Relaxed structures from a DFT study of atomic O adsorbed on chlorinated rutile TiO2(110), with 2.6 terminal Cl and 2.6 bridging Cl per nm²

They can include metastable forms and reference structures, such as a clean host or a free molecule. Learned potentials proposed many of the starting structures, and made any amorphous part.

A slab (Cl6H12O76Ti36), relaxed in r2SCAN+rVV10 with the first 54 atoms held:
130
Lattice="10.9719 0 0 3.3121 10.4601 0 0 0 28" pbc="T T F"
H 0.694 0.504 5
H 3.074 2.247 5
H 5.455 3.991 5
H 7.835 5.734 5
H 10.216 7.477 5
H 12.597 9.221 5
H 6.2 1.511 5.433
O 2.484 1.582 5.391
O 4.865 3.325 5.391
H 8.581 3.255 5.433
H 10.962 4.998 5.433
O 7.245 5.068 5.391
H 2.371 6.741 5.433
O 9.626 6.812 5.391
H 4.751 8.485 5.433
O 12.007 8.555 5.391
H 7.132 10.228 5.433
O 3.415 10.299 5.391
O 6.676 0.872 6.001
O 9.057 2.615 6.001
O 11.438 4.358 6.001
O 2.846 6.102 6.001
O 5.227 7.845 6.001
O 7.608 9.588 6.001
Ti 0 0 7.27
Ti 5.486 0 7.27
O 9.032 0.152 7.27
O 4.321 1.591 7.27
Ti 2.381 1.743 7.27
Ti 7.867 1.743 7.27
O 11.413 1.895 7.27
O 6.701 3.335 7.27
Ti 4.761 3.487 7.27
Ti 10.247 3.487 7.27
O 2.821 3.639 7.27
O 9.082 5.078 7.27
Ti 1.656 5.23 7.27
Ti 7.142 5.23 7.27
O 5.202 5.382 7.27
O 11.463 6.821 7.27
Ti 4.037 6.973 7.27
Ti 9.523 6.973 7.27
O 7.583 7.125 7.27
O 2.871 8.565 7.27
Ti 6.417 8.717 7.27
Ti 11.903 8.717 7.27
O 9.963 8.869 7.27
O 5.252 10.308 7.27
O 6.676 0.872 8.538
O 9.057 2.615 8.538
O 11.438 4.358 8.538
O 2.846 6.102 8.538
O 5.227 7.845 8.538
O 7.608 9.588 8.538
O 2.41 1.74 9.295
O 4.779 3.464 9.299
O 7.166 5.214 9.29
O 9.546 6.964 9.293
O 11.91 8.703 9.285
O 3.337 10.459 9.276
Ti 1.256 0.893 10.42
Ti 13.092 9.553 10.392
O 8.631 0.704 10.533
O 11.006 2.442 10.539
O 2.418 4.189 10.54
Ti 5.94 4.344 10.482
O 4.808 5.942 10.53
Ti 8.359 6.131 10.5
O 11.89 6.245 10.547
O 7.182 7.682 10.528
O 3.292 7.999 10.533
O 9.575 9.438 10.547
O 5.682 9.746 10.539
Ti 6.702 0.837 10.567
O 4.763 1.017 10.566
Ti 9.064 2.629 10.571
Ti 3.666 2.664 10.632
O 7.14 2.756 10.557
Ti 11.469 4.336 10.596
O 9.502 4.485 10.553
Ti 2.862 6.096 10.649
Ti 5.234 7.835 10.646
Ti 10.668 7.76 10.599
Ti 7.611 9.589 10.597
O 2.389 1.73 11.839
O 4.787 3.494 11.831
O 7.162 5.218 11.8
O 9.531 6.958 11.819
O 11.93 8.724 11.81
O 3.313 10.454 11.801
O 11.473 4.346 12.501
O 2.867 6.103 12.511
O 5.226 7.838 12.508
O 7.611 9.558 12.5
O 6.713 0.866 12.582
O 9.069 2.575 12.58
Ti 0.007 0.004 13.572
Ti 7.172 5.207 13.58
Ti 11.891 8.727 13.601
Ti 2.414 1.725 13.665
Ti 7.875 1.739 13.697
O 9.053 0.139 13.905
O 4.326 1.584 13.878
O 11.448 1.869 13.899
O 6.738 3.331 13.882
O 2.848 3.583 13.908
Ti 10.426 3.589 13.883
O 9.089 5.068 13.854
O 5.274 5.361 13.862
O 11.493 6.877 13.889
O 7.596 7.056 13.893
O 2.843 8.608 13.928
O 9.984 8.846 13.856
O 5.218 10.306 13.861
Ti 8.646 10.338 13.877
Ti 1.738 5.279 13.962
Ti 4.037 6.983 13.974
Ti 6.365 8.637 13.958
Ti 4.782 3.513 14.087
Ti 9.539 6.951 14.09
O 11.487 4.408 15.032
O 7.549 9.563 15.036
O 2.89 6.094 15.066
O 5.219 7.826 15.07
Cl 6.676 0.761 15.648
Cl 9.116 2.655 15.662
Cl 4.836 3.601 16.299
Cl 9.543 6.958 16.302
Cl 2.42 1.129 16.46
Cl 1.607 2.634 17.482

A slab (Cl6H12O76Ti36), relaxed in r2SCAN+rVV10 with the first 54 atoms held:
130
Lattice="10.9719 0 0 3.3121 10.4601 0 0 0 28" pbc="T T F"
H 0.694 0.504 5
H 3.074 2.247 5
H 5.455 3.991 5
H 7.835 5.734 5
H 10.216 7.477 5
H 12.597 9.221 5
H 6.2 1.511 5.433
O 2.484 1.582 5.391
O 4.865 3.325 5.391
H 8.581 3.255 5.433
H 10.962 4.998 5.433
O 7.245 5.068 5.391
H 2.371 6.741 5.433
O 9.626 6.812 5.391
H 4.751 8.485 5.433
O 12.007 8.555 5.391
H 7.132 10.228 5.433
O 3.415 10.299 5.391
O 6.676 0.872 6.001
O 9.057 2.615 6.001
O 11.438 4.358 6.001
O 2.846 6.102 6.001
O 5.227 7.845 6.001
O 7.608 9.588 6.001
Ti 0 0 7.27
Ti 5.486 0 7.27
O 9.032 0.152 7.27
O 4.321 1.591 7.27
Ti 2.381 1.743 7.27
Ti 7.867 1.743 7.27
O 11.413 1.895 7.27
O 6.701 3.335 7.27
Ti 4.761 3.487 7.27
Ti 10.247 3.487 7.27
O 2.821 3.639 7.27
O 9.082 5.078 7.27
Ti 1.656 5.23 7.27
Ti 7.142 5.23 7.27
O 5.202 5.382 7.27
O 11.463 6.821 7.27
Ti 4.037 6.973 7.27
Ti 9.523 6.973 7.27
O 7.583 7.125 7.27
O 2.871 8.565 7.27
Ti 6.417 8.717 7.27
Ti 11.903 8.717 7.27
O 9.963 8.869 7.27
O 5.252 10.308 7.27
O 6.676 0.872 8.538
O 9.057 2.615 8.538
O 11.438 4.358 8.538
O 2.846 6.102 8.538
O 5.227 7.845 8.538
O 7.608 9.588 8.538
O 0.035 0.003 9.269
O 2.416 1.744 9.305
O 4.759 3.461 9.299
O 7.159 5.222 9.28
O 9.541 6.971 9.286
O 11.911 8.702 9.275
Ti 5.91 4.311 10.445
Ti 13.11 9.582 10.356
O 8.63 0.708 10.522
Ti 1.297 0.931 10.501
O 11.002 2.454 10.535
Ti 9.07 2.624 10.541
O 7.132 2.751 10.535
O 9.506 4.495 10.531
O 4.799 5.949 10.537
Ti 8.36 6.112 10.494
O 11.894 6.248 10.534
O 7.179 7.689 10.541
O 3.297 7.994 10.534
O 9.564 9.434 10.54
Ti 7.61 9.59 10.529
O 5.688 9.733 10.546
Ti 6.695 0.851 10.578
O 4.763 1.009 10.573
O 2.418 4.205 10.552
Ti 11.464 4.345 10.606
Ti 2.856 6.102 10.561
Ti 10.661 7.775 10.597
Ti 3.602 2.625 10.735
Ti 5.235 7.834 10.663
O 4.802 3.502 11.842
O 7.17 5.217 11.782
O 9.536 6.957 11.815
O 11.927 8.721 11.799
O 14.275 10.44 11.784
O 2.384 1.723 11.853
O 9.059 2.61 12.522
O 11.451 4.362 12.51
O 2.841 6.107 12.513
O 7.619 9.575 12.517
O 6.72 0.864 12.57
O 5.226 7.847 12.555
Ti 7.158 5.236 13.554
Ti 11.89 8.733 13.583
Ti 3.327 10.449 13.553
Ti 7.898 1.777 13.676
O 11.407 1.855 13.844
O 5.259 5.403 13.8
Ti 3.927 6.898 13.827
O 7.588 7.094 13.847
Ti 6.482 8.741 13.825
O 5.221 10.273 13.824
O 9.056 0.137 13.874
O 4.352 1.608 13.876
O 6.758 3.356 13.851
O 2.848 3.599 13.877
Ti 10.373 3.565 13.864
O 9.069 5.073 13.879
O 11.475 6.866 13.899
O 2.851 8.584 13.901
O 9.997 8.864 13.86
Ti 8.696 10.412 13.885
Ti 2.378 1.722 14.048
Ti 4.779 3.518 14.03
Ti 1.678 5.224 13.979
Ti 9.543 6.966 14.088
O 11.444 4.344 15.047
O 2.868 6.079 15.031
O 7.6 9.577 15.005
O 9.095 2.614 15.125
Cl 6.741 0.842 15.644
Cl 5.246 7.827 15.673
Cl 4.896 3.698 16.235
Cl 2.312 1.58 16.253
Cl 9.489 6.992 16.297
Cl 9.737 1.862 16.462

A slab (Cl6H12O75Ti36), relaxed in r2SCAN+rVV10 with the first 54 atoms held:
129
Lattice="10.9719 0 0 3.3121 10.4601 0 0 0 28" pbc="T T F"
H 0.694 0.504 5
H 3.074 2.247 5
H 5.455 3.991 5
H 7.835 5.734 5
H 10.216 7.477 5
H 12.597 9.221 5
H 6.2 1.511 5.433
O 2.484 1.582 5.391
O 4.865 3.325 5.391
H 8.581 3.255 5.433
H 10.962 4.998 5.433
O 7.245 5.068 5.391
H 2.371 6.741 5.433
O 9.626 6.812 5.391
H 4.751 8.485 5.433
O 12.007 8.555 5.391
H 7.132 10.228 5.433
O 3.415 10.299 5.391
O 6.676 0.872 6.001
O 9.057 2.615 6.001
O 11.438 4.358 6.001
O 2.846 6.102 6.001
O 5.227 7.845 6.001
O 7.608 9.588 6.001
Ti 0 0 7.27
Ti 5.486 0 7.27
O 9.032 0.152 7.27
O 4.321 1.591 7.27
Ti 2.381 1.743 7.27
Ti 7.867 1.743 7.27
O 11.413 1.895 7.27
O 6.701 3.335 7.27
Ti 4.761 3.487 7.27
Ti 10.247 3.487 7.27
O 2.821 3.639 7.27
O 9.082 5.078 7.27
Ti 1.656 5.23 7.27
Ti 7.142 5.23 7.27
O 5.202 5.382 7.27
O 11.463 6.821 7.27
Ti 4.037 6.973 7.27
Ti 9.523 6.973 7.27
O 7.583 7.125 7.27
O 2.871 8.565 7.27
Ti 6.417 8.717 7.27
Ti 11.903 8.717 7.27
O 9.963 8.869 7.27
O 5.252 10.308 7.27
O 6.676 0.872 8.538
O 9.057 2.615 8.538
O 11.438 4.358 8.538
O 2.846 6.102 8.538
O 5.227 7.845 8.538
O 7.608 9.588 8.538
O 2.417 1.74 9.323
O 4.772 3.468 9.327
O 7.158 5.223 9.319
O 9.539 6.969 9.32
O 11.905 8.694 9.311
O 3.343 10.45 9.298
Ti 1.252 0.894 10.433
Ti 13.081 9.563 10.402
Ti 9.071 2.614 10.501
O 2.411 4.193 10.536
Ti 5.944 4.337 10.497
Ti 2.833 6.095 10.467
Ti 8.37 6.114 10.514
O 11.886 6.243 10.542
Ti 5.235 7.827 10.539
O 9.571 9.44 10.543
Ti 7.625 9.6 10.452
O 8.63 0.707 10.556
Ti 6.693 0.857 10.559
O 4.76 1.019 10.565
O 11.008 2.446 10.559
Ti 3.657 2.666 10.643
O 7.14 2.755 10.585
Ti 11.458 4.341 10.575
O 9.504 4.486 10.577
O 4.796 5.952 10.561
O 7.17 7.692 10.573
Ti 10.653 7.785 10.613
O 3.294 7.989 10.559
O 5.687 9.736 10.575
O 7.155 5.221 11.83
O 11.936 8.718 11.85
O 3.312 10.45 11.831
O 2.392 1.719 11.881
O 4.774 3.501 11.88
O 9.527 6.971 11.867
O 2.784 6.04 12.493
O 7.707 9.624 12.493
O 9.085 2.571 12.62
O 11.47 4.346 12.56
O 5.207 7.842 12.614
O 6.706 0.861 12.654
Ti 7.154 5.227 13.596
Ti 3.879 6.839 13.627
Ti 11.9 8.727 13.63
Ti 6.571 8.774 13.562
Ti 3.338 10.429 13.59
Ti 2.398 1.728 13.691
Ti 7.906 1.753 13.709
O 4.343 1.591 13.94
O 11.459 1.841 13.942
O 6.729 3.347 13.901
O 2.827 3.567 13.946
Ti 10.399 3.576 13.866
O 9.07 5.081 13.876
O 5.255 5.421 13.877
O 11.478 6.866 13.939
O 7.541 7.097 13.89
O 2.892 8.566 13.941
O 10.006 8.867 13.907
O 5.241 10.245 13.879
O 9.07 0.115 13.957
Ti 8.737 10.407 14.026
Ti 4.784 3.498 14.058
Ti 1.674 5.223 14.051
Ti 9.549 6.952 14.064
O 2.929 6.121 15.007
O 7.505 9.521 14.979
O 11.445 4.372 15.096
Cl 9.088 2.644 15.682
Cl 6.666 0.759 15.777
Cl 4.836 3.645 16.287
Cl 9.472 6.966 16.292
Cl 2.459 1.097 16.488
Cl 1.595 2.562 17.53
